Relaxed structures from a DFT study of Co(CO)3(NO) adsorbed on hydroxylated α-Al2O3(0001), with 15.3 bridging OH per nm²

They can include metastable forms and reference structures, such as a clean host or a free molecule. Learned potentials proposed many of the starting structures, and made any amorphous part.

The free adsorbate (3 C, 1 Co, 1 N and 4 O atoms), relaxed in r2SCAN+rVV10:
9
pbc="F F F"
Co 0.101 -0.148 -0.048
C -1.652 -0.42 0.115
O -2.772 -0.614 0.214
C 0.521 0.619 1.505
O 0.804 1.095 2.503
C 0.171 1.225 -1.182
O 0.228 2.093 -1.92
N 0.989 -1.462 -0.453
O 1.611 -2.389 -0.733

A slab (49 Al, 3 C, 1 Co, 21 H, 1 N and 88 O atoms), relaxed in r2SCAN+rVV10 with the first 35 atoms held:
163
Lattice="12.5758 0 0 -6.2879 10.891 0 0 0 28" pbc="T T F"
Al 0.001 0 5
Al 8.085 1.556 5
Al 3.594 3.112 5
Al -0.897 4.668 5
Al 7.187 6.224 5
Al 2.696 7.78 5
Al -1.796 9.335 5
O 11.002 0.59 5.137
O 1.299 1.069 5.137
O 3.871 1.453 5.137
O 6.511 2.146 5.137
O 9.383 2.625 5.137
O -0.621 3.009 5.137
O 2.019 3.702 5.137
O 4.892 4.181 5.137
O 7.464 4.565 5.137
O -2.472 5.258 5.137
O 0.401 5.737 5.137
O 2.972 6.121 5.137
O 5.612 6.814 5.137
O -4.091 7.293 5.137
O -1.519 7.677 5.137
O 1.121 8.369 5.137
O 3.994 8.848 5.137
O 6.565 9.233 5.137
O -3.37 9.925 5.137
O -0.498 10.404 5.137
O 2.074 10.789 5.137
Al 5.391 1.038 6.002
Al 0.899 2.594 6.002
Al 8.984 4.149 6.002
Al 4.492 5.705 6.002
Al 0.001 7.261 6.002
Al -4.49 8.817 6.002
Al 3.594 10.373 6.002
Al 2.695 0.519 6.281
Al 10.78 2.075 6.281
Al 6.289 3.631 6.281
Al 1.797 5.187 6.281
Al -2.694 6.743 6.281
Al 5.39 8.299 6.281
Al 0.899 9.854 6.281
O 4.276 0.065 7.281
O 6.789 0.559 7.278
O 9.598 0.933 7.279
O -0.217 1.621 7.281
O 2.297 2.115 7.278
O 5.106 2.489 7.279
O 7.868 3.177 7.281
O 10.382 3.671 7.279
O 0.615 4.045 7.279
O 3.377 4.733 7.28
O 5.891 5.227 7.278
O 8.7 5.601 7.279
O -1.114 6.289 7.281
O 1.399 6.783 7.279
O 4.208 7.156 7.28
O 6.97 7.845 7.281
O -3.092 8.338 7.278
O -0.283 8.713 7.279
O 2.478 9.4 7.281
O 4.992 9.894 7.279
O -4.775 10.268 7.279
Al 8.086 1.554 8.15
Al 3.594 3.111 8.15
Al -0.896 4.667 8.152
Al 7.188 6.222 8.15
Al 2.696 7.778 8.152
Al -1.795 9.334 8.151
Al -6.287 10.89 8.152
Al 5.386 1.038 8.611
Al 0.896 2.594 8.612
Al 8.982 4.15 8.611
Al 4.488 5.707 8.611
Al -0.002 7.262 8.612
Al -4.494 8.818 8.612
Al 3.591 10.373 8.612
O 8.36 0.121 9.464
O 11.185 0.477 9.469
O 1.11 0.962 9.464
O 3.869 1.677 9.462
O 6.694 2.032 9.468
O 9.197 2.52 9.466
O -0.623 3.233 9.464
O 2.203 3.591 9.466
O 4.704 4.078 9.465
O 7.463 4.789 9.461
O -2.289 5.146 9.469
O 0.213 5.633 9.467
O 2.968 6.342 9.463
O 5.797 6.7 9.468
O 8.299 7.189 9.467
O -1.52 7.901 9.464
O 1.304 8.257 9.47
O 3.806 8.742 9.466
O 6.563 9.455 9.465
O -3.186 9.813 9.468
O -0.683 10.301 9.468
Al 2.694 0.518 10.387
Al 10.781 2.073 10.387
Al 6.288 3.63 10.377
Al 1.797 5.184 10.388
Al -2.693 6.743 10.387
Al 5.39 8.297 10.389
Al 0.9 9.853 10.387
Al 12.554 0.019 10.725
Al 8.063 1.576 10.721
Al 3.572 3.129 10.721
Al -0.921 4.689 10.723
Al 7.165 6.245 10.721
Al 2.674 7.798 10.724
Al -1.818 9.359 10.723
O 6.946 0.444 11.623
O 9.603 1.103 11.57
O -0.423 1.542 11.628
O 2.435 2.002 11.593
H 0.333 2.154 11.647
O 5.114 2.656 11.566
O 7.665 3.105 11.618
O -2.046 3.556 11.611
H 8.423 3.714 11.632
O 0.62 4.213 11.571
O 3.173 4.649 11.634
O 6.048 5.107 11.616
H 3.921 5.269 11.645
O 8.705 5.768 11.571
O -1.321 6.21 11.63
O 1.552 6.665 11.614
O 4.217 7.318 11.558
O 6.763 7.764 11.63
O -2.941 8.224 11.611
O -0.277 8.882 11.57
O 2.274 9.321 11.629
O 5.137 9.778 11.607
H 3.033 9.929 11.649
O -4.769 10.434 11.569
O -2.221 10.879 11.628
H 4.813 0.609 11.657
H -0.568 6.825 11.651
H 7.513 8.382 11.652
H 7.375 0.138 12.426
H 2.78 1.722 12.443
H -1.647 3.267 12.436
H 6.485 4.79 12.411
H 1.952 6.385 12.441
H -2.541 7.94 12.436
H 5.514 9.492 12.442
H 9.77 1.362 12.475
H 5.275 2.947 12.466
H 0.781 4.483 12.474
H 8.869 6.044 12.472
H 4.398 7.516 12.476
H -0.113 9.15 12.474
H -4.591 10.679 12.477
O 4.533 6.011 14.388
O 8.051 2.352 14.452
O 3.306 1.609 14.597
C 4.941 4.979 14.649
N 7.028 2.815 14.685
C 4.183 2.312 14.804
Co 5.56 3.377 15.164
C 5.458 3.546 16.931
O 5.404 3.637 18.067

A slab (49 Al, 3 C, 1 Co, 21 H, 1 N and 88 O atoms), relaxed in r2SCAN+rVV10 with the first 35 atoms held:
163
Lattice="12.5758 0 0 -6.2879 10.891 0 0 0 28" pbc="T T F"
Al 0.001 0 5
Al 8.085 1.556 5
Al 3.594 3.112 5
Al -0.897 4.668 5
Al 7.187 6.224 5
Al 2.696 7.78 5
Al -1.796 9.335 5
O 11.002 0.59 5.137
O 1.299 1.069 5.137
O 3.871 1.453 5.137
O 6.511 2.146 5.137
O 9.383 2.625 5.137
O -0.621 3.009 5.137
O 2.019 3.702 5.137
O 4.892 4.181 5.137
O 7.464 4.565 5.137
O -2.472 5.258 5.137
O 0.401 5.737 5.137
O 2.972 6.121 5.137
O 5.612 6.814 5.137
O -4.091 7.293 5.137
O -1.519 7.677 5.137
O 1.121 8.369 5.137
O 3.994 8.848 5.137
O 6.565 9.233 5.137
O -3.37 9.925 5.137
O -0.498 10.404 5.137
O 2.074 10.789 5.137
Al 5.391 1.038 6.002
Al 0.899 2.594 6.002
Al 8.984 4.149 6.002
Al 4.492 5.705 6.002
Al 0.001 7.261 6.002
Al -4.49 8.817 6.002
Al 3.594 10.373 6.002
Al 2.696 0.519 6.281
Al 10.78 2.075 6.281
Al 6.289 3.631 6.281
Al 1.797 5.187 6.281
Al -2.694 6.743 6.281
Al 5.39 8.298 6.281
Al 0.899 9.854 6.281
O 4.275 0.066 7.281
O 6.789 0.559 7.278
O 9.598 0.933 7.279
O -0.216 1.621 7.281
O 2.297 2.115 7.278
O 5.106 2.489 7.279
O 7.868 3.178 7.28
O 10.382 3.671 7.278
O 0.615 4.045 7.278
O 3.377 4.733 7.28
O 5.891 5.227 7.278
O 8.699 5.601 7.279
O -1.115 6.289 7.281
O 1.399 6.783 7.279
O 4.208 7.156 7.279
O 6.97 7.845 7.281
O -3.092 8.338 7.279
O -0.283 8.712 7.279
O 2.479 9.401 7.281
O 4.992 9.894 7.278
O -4.774 10.268 7.279
Al 8.086 1.555 8.149
Al 3.594 3.111 8.15
Al -0.897 4.666 8.151
Al 7.187 6.222 8.152
Al 2.696 7.778 8.152
Al -1.795 9.334 8.152
Al -6.286 10.889 8.15
Al 5.387 1.038 8.612
Al 0.897 2.594 8.611
Al 8.98 4.152 8.611
Al 4.489 5.706 8.612
Al -0.002 7.262 8.612
Al -4.494 8.818 8.612
Al 3.591 10.372 8.611
O 8.362 0.122 9.465
O 11.184 0.478 9.469
O 1.112 0.963 9.466
O 3.868 1.677 9.463
O 6.694 2.034 9.467
O 9.196 2.522 9.463
O -0.622 3.232 9.462
O 2.204 3.591 9.464
O 4.705 4.076 9.466
O 7.461 4.788 9.464
O -2.288 5.145 9.469
O 0.213 5.632 9.466
O 2.97 6.344 9.464
O 5.795 6.701 9.469
O 8.298 7.188 9.467
O -1.521 7.9 9.465
O 1.304 8.258 9.468
O 3.806 8.743 9.466
O 6.563 9.456 9.463
O -3.187 9.813 9.468
O -0.684 10.3 9.467
Al 2.697 0.518 10.389
Al 10.78 2.074 10.38
Al 6.288 3.629 10.387
Al 1.798 5.186 10.386
Al -2.694 6.741 10.388
Al 5.39 8.296 10.388
Al 0.9 9.853 10.388
Al 12.554 0.018 10.721
Al 8.063 1.576 10.718
Al 3.571 3.132 10.721
Al -0.918 4.689 10.723
Al 7.163 6.244 10.723
Al 2.672 7.8 10.723
Al -1.818 9.356 10.724
O 6.941 0.444 11.613
O 9.603 1.111 11.577
O -0.418 1.543 11.626
O 2.438 2.002 11.599
H 0.34 2.152 11.631
O 5.111 2.654 11.568
O 7.663 3.097 11.626
O -2.04 3.554 11.611
H 8.408 3.722 11.639
O 0.623 4.21 11.564
O 3.169 4.652 11.628
O 6.04 5.11 11.611
O 8.706 5.765 11.567
O -1.322 6.209 11.631
O 1.546 6.667 11.608
O 4.212 7.325 11.572
O 6.762 7.765 11.629
O -2.943 8.222 11.611
H 7.515 8.381 11.65
O -0.277 8.88 11.569
O 2.271 9.321 11.629
O 5.139 9.78 11.604
O -4.769 10.433 11.568
O -2.222 10.877 11.63
H 4.815 0.604 11.656
H 3.921 5.268 11.654
H -0.567 6.822 11.653
H 3.027 9.932 11.66
H 7.347 0.154 12.433
H -1.627 3.25 12.424
H 6.435 4.828 12.44
H 1.936 6.384 12.439
H -2.547 7.935 12.437
H 5.514 9.492 12.439
H 9.744 1.453 12.461
H 2.795 1.743 12.451
H 5.273 2.917 12.474
H 0.813 4.443 12.472
H 8.87 6.019 12.475
H 4.371 7.592 12.477
H -0.109 9.14 12.474
H -4.59 10.681 12.474
O 0.831 2.543 14.404
O 8.756 4.053 14.351
O 3.976 10.156 14.489
C -0.269 2.36 14.648
N 9.508 3.226 14.618
C 10.388 0.378 14.707
Co 10.602 2.107 15.116
C 10.728 2.033 16.887
O 10.799 2.005 18.026

A slab (49 Al, 3 C, 1 Co, 21 H, 1 N and 88 O atoms), relaxed in r2SCAN+rVV10 with the first 35 atoms held:
163
Lattice="12.5758 0 0 -6.2879 10.891 0 0 0 28" pbc="T T F"
Al 0.001 0 5
Al 8.085 1.556 5
Al 3.594 3.112 5
Al -0.897 4.668 5
Al 7.187 6.224 5
Al 2.696 7.78 5
Al -1.796 9.335 5
O 11.002 0.59 5.137
O 1.299 1.069 5.137
O 3.871 1.453 5.137
O 6.511 2.146 5.137
O 9.383 2.625 5.137
O -0.621 3.009 5.137
O 2.019 3.702 5.137
O 4.892 4.181 5.137
O 7.464 4.565 5.137
O -2.472 5.258 5.137
O 0.401 5.737 5.137
O 2.972 6.121 5.137
O 5.612 6.814 5.137
O -4.091 7.293 5.137
O -1.519 7.677 5.137
O 1.121 8.369 5.137
O 3.994 8.848 5.137
O 6.565 9.233 5.137
O -3.37 9.925 5.137
O -0.498 10.404 5.137
O 2.074 10.789 5.137
Al 5.391 1.038 6.002
Al 0.899 2.594 6.002
Al 8.984 4.149 6.002
Al 4.492 5.705 6.002
Al 0.001 7.261 6.002
Al -4.49 8.817 6.002
Al 3.594 10.373 6.002
Al 2.696 0.519 6.281
Al 10.78 2.075 6.281
Al 6.289 3.631 6.281
Al 1.797 5.187 6.281
Al -2.694 6.743 6.281
Al 5.39 8.299 6.281
Al 0.899 9.854 6.281
O 4.275 0.065 7.282
O 6.789 0.559 7.279
O 9.598 0.933 7.279
O -0.216 1.621 7.281
O 2.297 2.115 7.279
O 5.107 2.489 7.279
O 7.869 3.177 7.281
O 10.382 3.67 7.278
O 0.615 4.045 7.279
O 3.377 4.732 7.281
O 5.891 5.226 7.278
O 8.699 5.6 7.279
O -1.115 6.289 7.279
O 1.399 6.783 7.277
O 4.208 7.156 7.278
O 6.971 7.845 7.28
O -3.092 8.339 7.278
O -0.283 8.712 7.28
O 2.479 9.401 7.28
O 4.992 9.894 7.278
O -4.775 10.268 7.279
Al -0.897 4.667 8.149
Al 8.086 1.554 8.152
Al 3.595 3.11 8.151
Al 7.188 6.222 8.151
Al 2.696 7.778 8.151
Al -1.795 9.334 8.152
Al -6.287 10.889 8.151
Al 5.388 1.037 8.612
Al 0.896 2.593 8.611
Al 8.98 4.15 8.612
Al 4.49 5.706 8.611
Al -0.003 7.264 8.611
Al -4.493 8.817 8.612
Al 3.59 10.373 8.612
O 8.36 0.12 9.465
O 11.186 0.478 9.468
O 1.113 0.964 9.467
O 3.869 1.676 9.464
O 6.694 2.034 9.469
O 9.197 2.521 9.467
O -0.621 3.233 9.464
O 2.202 3.588 9.47
O 4.705 4.075 9.466
O 7.462 4.788 9.464
O -2.289 5.145 9.468
O 0.214 5.634 9.462
O 2.97 6.343 9.461
O 5.798 6.702 9.464
O 8.299 7.188 9.467
O -1.523 7.899 9.463
O 1.306 8.257 9.469
O 3.807 8.743 9.466
O 6.564 9.456 9.463
O -3.187 9.812 9.469
O -0.685 10.298 9.467
Al 2.696 0.516 10.386
Al 10.78 2.073 10.387
Al 6.29 3.629 10.388
Al 1.797 5.185 10.378
Al -2.694 6.74 10.388
Al 5.392 8.297 10.386
Al 0.899 9.852 10.39
Al 12.554 0.02 10.723
Al 8.062 1.576 10.724
Al 3.571 3.131 10.723
Al -0.919 4.687 10.718
Al 7.165 6.244 10.721
Al 2.675 7.801 10.723
Al -1.818 9.354 10.725
O 6.936 0.443 11.609
H 4.826 0.596 11.648
O 9.604 1.1 11.569
O -0.423 1.542 11.628
O 2.45 1.999 11.616
O 5.113 2.655 11.569
O 7.66 3.097 11.63
O -2.042 3.556 11.612
O 0.621 4.221 11.574
O 3.174 4.656 11.626
O 6.034 5.114 11.604
H 3.933 5.266 11.631
O 8.704 5.766 11.569
O -1.32 6.207 11.627
O 1.554 6.665 11.611
H -0.574 6.832 11.642
O 4.218 7.321 11.559
O 6.763 7.764 11.628
O -2.94 8.22 11.614
O -0.275 8.874 11.562
O 2.272 9.32 11.632
O 5.14 9.778 11.608
O -4.769 10.436 11.57
O -2.219 10.877 11.629
H 0.331 2.154 11.655
H 8.41 3.715 11.654
H 7.515 8.38 11.653
H 3.026 9.933 11.655
H 7.321 0.155 12.44
H 2.859 1.696 12.43
H -1.637 3.265 12.433
H 6.407 4.846 12.447
H 1.97 6.356 12.42
H -2.544 7.94 12.442
H 5.525 9.491 12.438
H 9.771 1.36 12.474
H 5.29 2.907 12.474
H 0.768 4.563 12.457
H 8.869 6.031 12.474
H 4.413 7.527 12.472
H -0.104 9.087 12.479
H -4.606 10.698 12.476
O 0.889 2.46 14.38
O 4.214 5.948 14.433
O -0.217 7.344 14.43
N 1.121 3.553 14.649
C 3.147 5.618 14.67
C 0.458 6.455 14.663
Co 1.507 5.077 15.122
C 1.54 5.275 16.889
O 1.563 5.381 18.025

A slab (49 Al, 3 C, 1 Co, 21 H, 1 N and 88 O atoms), relaxed in r2SCAN+rVV10 with the first 35 atoms held:
163
Lattice="12.5758 0 0 -6.2879 10.891 0 0 0 28" pbc="T T F"
Al 0.001 0 5
Al 8.085 1.556 5
Al 3.594 3.112 5
Al -0.897 4.668 5
Al 7.187 6.224 5
Al 2.696 7.78 5
Al -1.796 9.335 5
O 11.002 0.59 5.137
O 1.299 1.069 5.137
O 3.871 1.453 5.137
O 6.511 2.146 5.137
O 9.383 2.625 5.137
O -0.621 3.009 5.137
O 2.019 3.702 5.137
O 4.892 4.181 5.137
O 7.464 4.565 5.137
O -2.472 5.258 5.137
O 0.401 5.737 5.137
O 2.972 6.121 5.137
O 5.612 6.814 5.137
O -4.091 7.293 5.137
O -1.519 7.677 5.137
O 1.121 8.369 5.137
O 3.994 8.848 5.137
O 6.565 9.233 5.137
O -3.37 9.925 5.137
O -0.498 10.404 5.137
O 2.074 10.789 5.137
Al 5.391 1.038 6.002
Al 0.899 2.594 6.002
Al 8.984 4.149 6.002
Al 4.492 5.705 6.002
Al 0.001 7.261 6.002
Al -4.49 8.817 6.002
Al 3.594 10.373 6.002
Al 2.696 0.519 6.281
Al 10.78 2.075 6.281
Al 6.289 3.631 6.281
Al 1.797 5.187 6.28
Al -2.694 6.743 6.281
Al 5.391 8.299 6.281
Al 0.899 9.854 6.281
O 4.275 0.066 7.281
O 6.789 0.559 7.278
O 9.598 0.933 7.279
O -0.216 1.621 7.281
O 2.298 2.115 7.277
O 5.107 2.489 7.279
O 7.868 3.177 7.281
O 10.382 3.671 7.278
O 0.615 4.045 7.279
O 3.377 4.733 7.28
O 5.891 5.227 7.278
O 8.7 5.601 7.279
O -1.115 6.289 7.28
O 1.399 6.783 7.277
O 4.209 7.157 7.278
O 6.971 7.845 7.281
O -3.092 8.339 7.278
O -0.283 8.712 7.279
O 2.479 9.4 7.28
O 4.992 9.894 7.278
O -4.774 10.268 7.279
Al 3.595 3.11 8.15
Al 2.697 7.778 8.15
Al 8.086 1.555 8.152
Al -0.897 4.667 8.15
Al 7.189 6.222 8.152
Al -1.795 9.334 8.151
Al -6.286 10.889 8.151
Al 5.388 1.038 8.612
Al 0.895 2.593 8.61
Al 8.98 4.15 8.613
Al 4.491 5.706 8.61
Al -0.003 7.264 8.61
Al -4.493 8.818 8.612
Al 3.591 10.374 8.612
O 8.36 0.12 9.464
O 11.187 0.478 9.467
O 1.114 0.965 9.466
O 3.868 1.676 9.463
O 6.694 2.034 9.469
O 9.196 2.519 9.465
O -0.622 3.233 9.462
O 2.202 3.588 9.467
O 4.705 4.076 9.465
O 7.462 4.789 9.465
O -2.288 5.147 9.468
O 0.213 5.634 9.464
O 2.972 6.345 9.459
O 5.796 6.702 9.468
O 8.299 7.188 9.467
O -1.521 7.899 9.464
O 1.305 8.257 9.469
O 3.808 8.745 9.466
O 6.565 9.457 9.464
O -3.187 9.813 9.469
O -0.684 10.299 9.466
Al 2.697 0.518 10.387
Al 10.78 2.074 10.387
Al 6.289 3.629 10.39
Al 1.797 5.186 10.375
Al -2.694 6.74 10.388
Al 5.392 8.298 10.386
Al 0.9 9.853 10.387
Al 12.555 0.022 10.722
Al 8.063 1.576 10.724
Al 3.571 3.131 10.72
Al -0.919 4.686 10.722
Al 7.164 6.244 10.723
Al 2.674 7.801 10.72
Al -1.817 9.355 10.723
O 6.936 0.443 11.608
H 4.826 0.598 11.648
O 9.605 1.099 11.569
O -0.422 1.543 11.625
O 2.454 2 11.621
O 5.111 2.659 11.568
O 7.662 3.098 11.628
O -2.05 3.556 11.601
H 8.417 3.711 11.649
O 0.624 4.213 11.566
O 3.173 4.661 11.617
O 6.038 5.112 11.61
H 3.932 5.27 11.632
O 8.706 5.768 11.569
O -1.317 6.207 11.635
O 1.559 6.662 11.613
H -0.568 6.827 11.646
O 4.215 7.324 11.569
O 6.764 7.766 11.629
O -2.94 8.222 11.612
O -0.275 8.875 11.564
O 2.272 9.32 11.629
O 5.143 9.779 11.61
O -4.768 10.437 11.569
O -2.217 10.877 11.628
H 0.326 2.162 11.653
H 7.517 8.381 11.65
H 3.023 9.937 11.651
H 7.324 0.161 12.44
H 2.881 1.7 12.428
H -1.686 3.27 12.441
H 6.425 4.824 12.44
H 2.002 6.337 12.402
H -2.543 7.939 12.439
H 5.541 9.496 12.436
H 9.781 1.349 12.476
H 5.263 2.91 12.479
H 0.781 4.513 12.463
H 8.869 6.03 12.475
H 4.381 7.593 12.472
H -0.101 9.12 12.472
H -4.604 10.706 12.472
O 3.614 3.546 14.41
O 0.335 7.48 14.369
O -0.948 2.925 14.597
C 2.641 4.1 14.626
N 0.705 6.424 14.629
C -0.117 3.683 14.793
Co 1.121 4.916 15.13
C 1.309 4.818 16.895
O 1.416 4.771 18.03
